Relaxed structures: P-3m1 CaI2(0001) on Immm Li2PdO2(001)

4 cells of CaI2(0001) on 6 of Li2PdO2(001), with [1-100] along [010]; the film is strained by +0.2% and −3.6% in the plane and +1.6% along its normal. The learned potential PET-MAD placed the film on the substrate, for up to three pairs of terminations. DFT then relaxed up to 6 Å on each side of the interface, with the rest of the substrate held and the rest of the film rigid, and the same atoms of each slab alone.

The interface (12 Ca, 24 I, 60 Li, 60 O and 30 Pd atoms), relaxed in r2SCAN+rVV10:
186
Lattice="0 7.4641 0 -8.9654 0 0 0 0 56" pbc="T T F"
Li -7.477 1.86 7.01
Li -4.489 1.86 7.01
Li -1.5 1.86 7.01
Li -7.477 5.592 7.01
Li -4.489 5.592 7.01
Li -1.5 5.592 7.01
O -7.473 3.725 7.141
O -4.485 3.725 7.141
O -1.496 3.725 7.141
O -7.473 7.457 7.141
O -4.485 7.457 7.141
O -1.496 7.457 7.141
Pd -5.977 3.728 8.495
Pd -2.989 3.728 8.495
Pd -0.001 3.728 8.495
Pd -5.977 7.46 8.495
Pd -2.989 7.46 8.495
Pd -0.001 7.46 8.495
O -7.472 3.729 9.896
O -4.484 3.729 9.896
O -1.495 3.729 9.896
O -7.472 7.461 9.896
O -4.484 7.461 9.896
O -1.495 7.461 9.896
Li -7.472 1.862 10.363
Li -4.484 1.862 10.363
Li -1.495 1.862 10.363
Li -7.472 5.595 10.363
Li -4.484 5.595 10.363
Li -1.495 5.595 10.363
Li -8.963 3.729 11.246
Li -5.975 3.729 11.246
Li -2.986 3.729 11.246
Li -8.963 7.461 11.246
Li -5.975 7.461 11.246
Li -2.986 7.461 11.246
O -5.977 1.863 11.7
O -2.988 1.863 11.7
O 0 1.863 11.7
O -5.977 5.595 11.7
O -2.988 5.595 11.7
O 0 5.595 11.7
Pd -7.471 1.866 13.082
Pd -4.483 1.866 13.082
Pd -1.494 1.866 13.082
Pd -7.471 5.598 13.082
Pd -4.483 5.598 13.082
Pd -1.494 5.598 13.082
O -5.977 1.866 14.469
O -2.988 1.866 14.469
O 0 1.866 14.469
O -5.977 5.598 14.469
O -2.988 5.598 14.469
O 0 5.598 14.469
Li -5.977 0 14.915
Li -2.988 0 14.915
Li 0 0 14.915
Li -5.977 3.732 14.915
Li -2.988 3.732 14.915
Li 0 3.732 14.915
Li -7.471 1.866 15.828
Li -4.483 1.866 15.828
Li -1.494 1.866 15.828
Li -7.471 5.598 15.828
Li -4.483 5.598 15.828
Li -1.494 5.598 15.828
O -7.471 0 16.274
O -4.483 0 16.274
O -1.494 0 16.274
O -7.471 3.732 16.274
O -4.483 3.732 16.274
O -1.494 3.732 16.274
Pd -5.977 0 17.661
Pd -2.988 0 17.661
Pd 0 0 17.661
Pd -5.977 3.732 17.661
Pd -2.988 3.732 17.661
Pd 0 3.732 17.661
O -7.471 0 19.048
O -4.483 0 19.048
O -1.494 0 19.048
O -7.471 3.732 19.048
O -4.483 3.732 19.048
O -1.494 3.732 19.048
Li -7.471 1.866 19.494
Li -4.483 1.866 19.494
Li -1.494 1.866 19.494
Li -7.471 5.598 19.494
Li -4.483 5.598 19.494
Li -1.494 5.598 19.494
Li -5.977 0 20.408
Li -2.988 0 20.408
Li 0 0 20.408
Li -5.977 3.732 20.408
Li -2.988 3.732 20.408
Li 0 3.732 20.408
O -5.977 1.866 20.854
O -2.988 1.866 20.854
O 0 1.866 20.854
O -5.977 5.598 20.854
O -2.988 5.598 20.854
O 0 5.598 20.854
Pd -7.471 1.866 22.241
Pd -4.483 1.866 22.241
Pd -1.494 1.866 22.241
Pd -7.471 5.598 22.241
Pd -4.483 5.598 22.241
Pd -1.494 5.598 22.241
O -5.977 1.866 23.628
O -2.988 1.866 23.628
O 0 1.866 23.628
O -5.977 5.598 23.628
O -2.989 5.598 23.628
O 0 5.598 23.628
Li -5.977 0 24.085
Li -2.988 0 24.085
Li 0 0 24.085
Li -5.977 3.732 24.085
Li -2.988 3.732 24.085
Li 0 3.732 24.085
Li -7.472 1.866 24.964
Li -4.483 1.866 24.968
Li -1.493 1.866 24.966
Li -7.47 5.598 24.968
Li -4.482 5.598 24.964
Li -1.495 5.598 24.966
O -4.483 0.001 25.443
O -1.494 0 25.443
O -7.471 3.733 25.443
O -4.482 3.731 25.444
O -1.495 3.732 25.443
O -7.471 7.463 25.444
Pd -5.977 -0.001 26.842
Pd -2.988 0.008 26.841
Pd -5.977 3.732 26.842
Pd -2.988 3.723 26.843
Pd 0 3.74 26.841
Pd 0 7.455 26.843
O -4.482 0.005 28.204
O -7.472 3.737 28.204
O -4.482 3.725 28.205
O -1.493 3.731 28.205
O -7.471 7.457 28.206
O -1.495 7.463 28.205
Li -7.473 1.865 28.295
Li -1.491 1.865 28.34
Li -4.479 5.597 28.296
Li -1.497 5.597 28.337
Li -4.482 1.865 28.383
Li -7.471 5.597 28.384
I -2.656 1.928 31.232
I -0.363 5.66 31.233
I -7.09 1.912 31.277
I -4.898 5.645 31.276
Ca -0.391 3.135 33.02
Ca -2.63 6.866 33.018
Ca -4.872 3.135 33.075
Ca -7.114 6.867 33.077
I -0.408 0.624 34.846
I -2.614 4.357 34.846
I -4.854 0.607 34.866
I -7.131 4.338 34.867
I -7.113 1.795 38.307
I -2.631 1.795 38.307
I -4.872 5.527 38.307
I -0.389 5.527 38.307
Ca -4.872 3.016 40.119
Ca -0.389 3.016 40.119
Ca -7.113 6.748 40.119
Ca -2.631 6.748 40.119
I -4.872 0.504 41.931
I -0.389 0.504 41.931
I -7.113 4.236 41.931
I -2.631 4.236 41.931
I -7.117 1.706 45.403
I -2.635 1.706 45.403
I -4.876 5.438 45.403
I -0.393 5.438 45.403
Ca -4.875 2.921 47.212
Ca -0.392 2.921 47.212
Ca -7.116 6.653 47.212
Ca -2.634 6.653 47.212
I -4.874 0.405 49.014
I -0.391 0.405 49.014
I -7.115 4.137 49.014
I -2.633 4.137 49.014

The strained slab of P-3m1 CaI2(0001) alone (12 Ca and 24 I atoms), relaxed in r2SCAN+rVV10:
36
Lattice="0 7.4641 0 -8.9654 0 0 0 0 32" pbc="T T F"
I -7.118 1.894 7.112
I -2.636 1.894 7.112
I -4.877 5.626 7.112
I -0.394 5.626 7.112
Ca -4.876 3.107 8.916
Ca -0.394 3.107 8.916
Ca -7.117 6.84 8.916
Ca -2.635 6.84 8.916
I -4.877 0.591 10.725
I -0.394 0.591 10.725
I -7.118 4.323 10.725
I -2.636 4.323 10.725
I -7.113 1.794 14.18
I -2.63 1.794 14.18
I -4.872 5.527 14.18
I -0.389 5.527 14.18
Ca -4.872 3.015 15.992
Ca -0.389 3.015 15.992
Ca -7.113 6.747 15.992
Ca -2.631 6.747 15.992
I -4.872 0.503 17.804
I -0.389 0.503 17.804
I -7.113 4.236 17.804
I -2.63 4.236 17.804
I -7.117 1.705 21.277
I -2.634 1.705 21.277
I -4.876 5.437 21.277
I -0.393 5.437 21.277
Ca -4.875 2.92 23.086
Ca -0.392 2.92 23.086
Ca -7.116 6.652 23.086
Ca -2.633 6.652 23.086
I -4.874 0.404 24.888
I -0.391 0.404 24.888
I -7.115 4.136 24.888
I -2.633 4.136 24.888
